Relaxed structures from a DFT study of the aqueous half-reaction [MoOCl2(OH)2(H2O)]⁻ + e⁻ ⇌ [MoCl2(OH)4]²⁻

They can include metastable forms and fragments. Learned potentials proposed many of the starting structures.

A dissolved species (2 Cl, 4 H, 1 Mo and 4 O atoms, charge -2, triplet), relaxed in B3LYP-D4 in a continuum of water:
11
pbc="F F F"
Mo -0.317 0.032 -0.087
Cl 2.055 -0.208 0.586
Cl -2.686 0.271 -0.759
O -0.699 -1.81 0.63
O 0.078 1.875 -0.798
O -0.74 0.822 1.716
O 0.122 -0.757 -1.887
H 0.085 -2.249 0.995
H 1.009 2.131 -0.706
H 0.035 0.886 2.296
H 1.058 -0.993 -1.986

A dissolved species (2 Cl, 2 H, 1 Mo and 3 O atoms, charge -2, triplet), relaxed in B3LYP-D4 in a continuum of water:
8
pbc="F F F"
Mo 0.258 0.116 0.001
Cl -0.186 0.598 2.422
Cl 0.336 -0.531 -2.421
O 1.896 0.857 0.008
O 0.193 -1.803 0.479
O -1.22 1.34 -0.483
H 0.094 -1.93 1.437
H -1.371 1.354 -1.443

A dissolved species (2 Cl, 4 H, 1 Mo and 4 O atoms, charge -2, triplet), relaxed in B3LYP-D4 in a continuum of water:
11
pbc="F F F"
Mo -0.159 0.025 -0.039
Cl 2.219 -0.348 0.539
Cl -2.533 0.398 -0.613
O -0.627 -1.774 0.737
O 0.319 1.819 -0.82
O -0.473 0.885 1.755
O 0.161 -0.837 -1.831
H 0.142 -2.247 1.093
H 1.263 2.026 -0.748
H -1.389 1.178 1.882
H 1.078 -1.127 -1.955

A dissolved species (2 Cl, 4 H, 1 Mo and 4 O atoms, charge -2, triplet), relaxed in B3LYP-D4 in a continuum of water:
11
pbc="F F F"
Mo 0 0 0
Cl 2.339 -0.203 0.771
Cl -2.34 0.202 -0.771
O -0.353 -1.878 0.64
O 0.354 1.877 -0.64
O -0.52 0.712 1.811
O 0.52 -0.713 -1.811
H 0.428 -2.302 1.026
H -0.429 2.303 -1.023
H 0.228 0.773 2.425
H -0.227 -0.77 -2.427

A dissolved species (2 Cl, 4 H, 1 Mo and 4 O atoms, charge -2, triplet), relaxed in B3LYP-D4 in a continuum of water:
11
pbc="F F F"
Mo -0.019 0 -0.001
Cl -0.218 2.284 -1.189
Cl -2.486 -0.654 0.294
O -0.213 -0.678 -1.859
O 1.959 0.288 -0.015
O 0.444 -1.751 0.819
O -0.346 1.023 1.671
H 0.135 -0.06 -2.521
H 2.186 1.144 -0.412
H -0.349 -2.268 1.032
H -1.094 0.673 2.181

A dissolved species (2 Cl, 2 H, 1 Mo and 3 O atoms, charge -2, triplet), relaxed in B3LYP-D4 in a continuum of water:
8
pbc="F F F"
Mo -0.222 -0.294 -0.038
Cl 0.274 -2.389 -1.31
Cl -0.368 1.931 1.135
O -0.17 0.712 -1.741
O -1.854 -0.831 0.488
O 1.259 -0.74 1.197
H -0.304 1.664 -1.605
H 1.385 -0.053 1.873

A dissolved species (2 Cl, 4 H, 1 Mo and 4 O atoms, charge -2, triplet), relaxed in B3LYP-D4 in a continuum of water:
11
pbc="F F F"
Mo 0.055 0.121 0.16
Cl 1.332 1.809 1.582
Cl 1.415 0.15 -2.043
O -1.167 -0.115 1.691
O 1.448 -1.178 0.727
O -0.831 1.705 -0.649
O -1.13 -1.246 -0.737
H -0.917 0.442 2.446
H 1.656 -1.836 0.045
H -1.043 1.583 -1.588
H -0.819 -1.434 -1.635

A dissolved species (2 Cl, 2 H, 1 Mo and 3 O atoms, charge -2, singlet), relaxed in B3LYP-D4 in a continuum of water:
8
pbc="F F F"
Mo -0.311 0.229 0.201
Cl 1.725 1.328 1.147
Cl -1.727 -1.33 -1.151
O 0.36 -1.474 1.044
O -1.532 1.126 0.996
O 0.423 0.902 -1.552
H -0.148 -2.229 0.701
H 1.209 1.449 -1.386

A dissolved species (2 Cl, 2 H, 1 Mo and 3 O atoms, charge -2, singlet), relaxed in B3LYP-D4 in a continuum of water:
8
pbc="F F F"
Mo 0.218 -0.433 -0.097
Cl -0.875 -2.199 1.315
Cl 0.75 1.788 -1.106
O 0.7 0.448 1.649
O -1.614 -0.147 -0.887
O 1.357 -1.425 -0.902
H -1.61 0.64 -1.457
H 1.074 1.329 1.485

A dissolved species (2 Cl, 2 H, 1 Mo and 3 O atoms, charge -2, singlet), relaxed in B3LYP-D4 in a continuum of water:
8
pbc="F F F"
Mo 0.068 0.192 0.346
Cl 0.609 -1.942 1.494
Cl 2.47 0.507 -0.209
O -1.599 -0.825 -0.206
O -0.315 1.334 1.553
O -0.201 0.997 -1.495
H -1.669 -1.638 0.322
H 0.638 1.376 -1.806

A dissolved species (2 Cl, 2 H, 1 Mo and 3 O atoms, charge -2, singlet), relaxed in B3LYP-D4 in a continuum of water:
8
pbc="F F F"
Mo 0.35 0.112 0.25
Cl 0.125 -2.294 0.907
Cl -0.081 2.306 -0.877
O -1.512 0.259 1.002
O 1.698 0.546 1.211
O 0.625 -0.543 -1.634
H -1.775 -0.593 1.391
H 0.571 0.208 -2.25

A dissolved species with 12 outer waters (2 Cl, 28 H, 1 Mo and 16 O atoms, charge -2, triplet), relaxed in B3LYP-D4 in a continuum of water:
47
pbc="F F F"
Mo -0.251 -0.605 0.459
Cl 2.093 -0.811 1.229
Cl -2.606 -0.344 -0.306
O -0.61 -2.509 0.83
O 0.134 1.36 -0.007
O -0.829 -0.03 2.275
O 0.34 -1.092 -1.42
H 0.163 -3.082 1.028
H -0.623 1.842 -0.375
H -0.115 0.132 2.921
H -0.373 -1.251 -2.07
O 1.65 -4.233 0.983
H 1.776 -3.964 0.035
H 2.271 -3.67 1.471
O 0.803 2.953 2.059
H 0.612 2.378 1.266
H 1.399 3.649 1.746
O -1.909 2.44 2.658
H -1.052 2.906 2.583
H -1.637 1.494 2.526
O -1.71 -3.994 -1.201
H -1.802 -3.363 -1.938
H -1.345 -3.445 -0.463
O 1.476 0.979 3.872
H 1.973 0.381 3.286
H 1.306 1.764 3.3
O -3.016 2.844 0.186
H -2.632 2.774 1.098
H -2.998 1.92 -0.129
O -5.613 3.734 0.353
H -5.612 4.613 -0.055
H -4.675 3.426 0.286
O 1.88 -3.339 -1.588
H 2.765 -2.918 -1.584
H 1.27 -2.556 -1.529
O 2.428 0.045 -2.707
H 2.491 0.921 -2.263
H 1.636 -0.371 -2.273
O 2.36 2.338 -1.141
H 2.096 3.157 -1.587
H 1.526 1.995 -0.715
O -1.928 -1.776 -3.053
H -2.468 -1.217 -2.462
H -2.172 -1.52 -3.955
O 4.13 -1.588 -1.318
H 3.782 -1.407 -0.427
H 3.611 -0.96 -1.884

A dissolved species with 12 outer waters (2 Cl, 28 H, 1 Mo and 16 O atoms, charge -2, triplet), relaxed in B3LYP-D4 in a continuum of water:
47
pbc="F F F"
Mo -0.107 -0.398 0.023
Cl 1.748 -0.175 1.685
Cl -1.97 -0.722 -1.577
O -0.552 -2.153 0.874
O 0.322 1.449 -0.81
O -1.335 0.605 1.237
O 1.162 -1.157 -1.29
H 0.093 -2.429 1.545
H -0.348 2.118 -0.581
H -1.056 0.714 2.17
H 2.067 -1.356 -0.97
O 2.049 3.993 -3.296
H 2.744 3.928 -3.968
H 1.458 3.211 -3.463
O 2.15 -0.391 -3.705
H 1.699 -0.731 -2.89
H 2.975 -0.005 -3.341
O 4.242 0.689 -2.134
H 5.11 1.063 -2.344
H 3.73 1.419 -1.681
O -3.872 -4.958 1.84
H -4.321 -5.146 2.677
H -3.54 -4.031 1.937
O 0.441 1.803 -3.487
H 1.041 1.063 -3.738
H 0.328 1.657 -2.507
O -2.923 -2.392 2.073
H -3.513 -1.767 1.591
H -2.049 -2.327 1.594
O 3.899 -1.441 -0.413
H 4.126 -0.678 -0.997
H 3.573 -1.031 0.408
O 2.739 2.573 -0.942
H 1.846 2.136 -0.825
H 2.595 3.184 -1.697
O -2.199 -1.448 4.523
H -1.812 -2.206 4.987
H -2.492 -1.807 3.644
O -4.383 -0.603 0.518
H -3.696 -0.567 -0.181
H -5.148 -1.017 0.089
O -2.04 2.941 0.184
H -1.796 3.633 0.816
H -1.864 2.082 0.662
O -0.459 0.61 3.967
H -1.022 -0.17 4.197
H 0.359 0.236 3.594
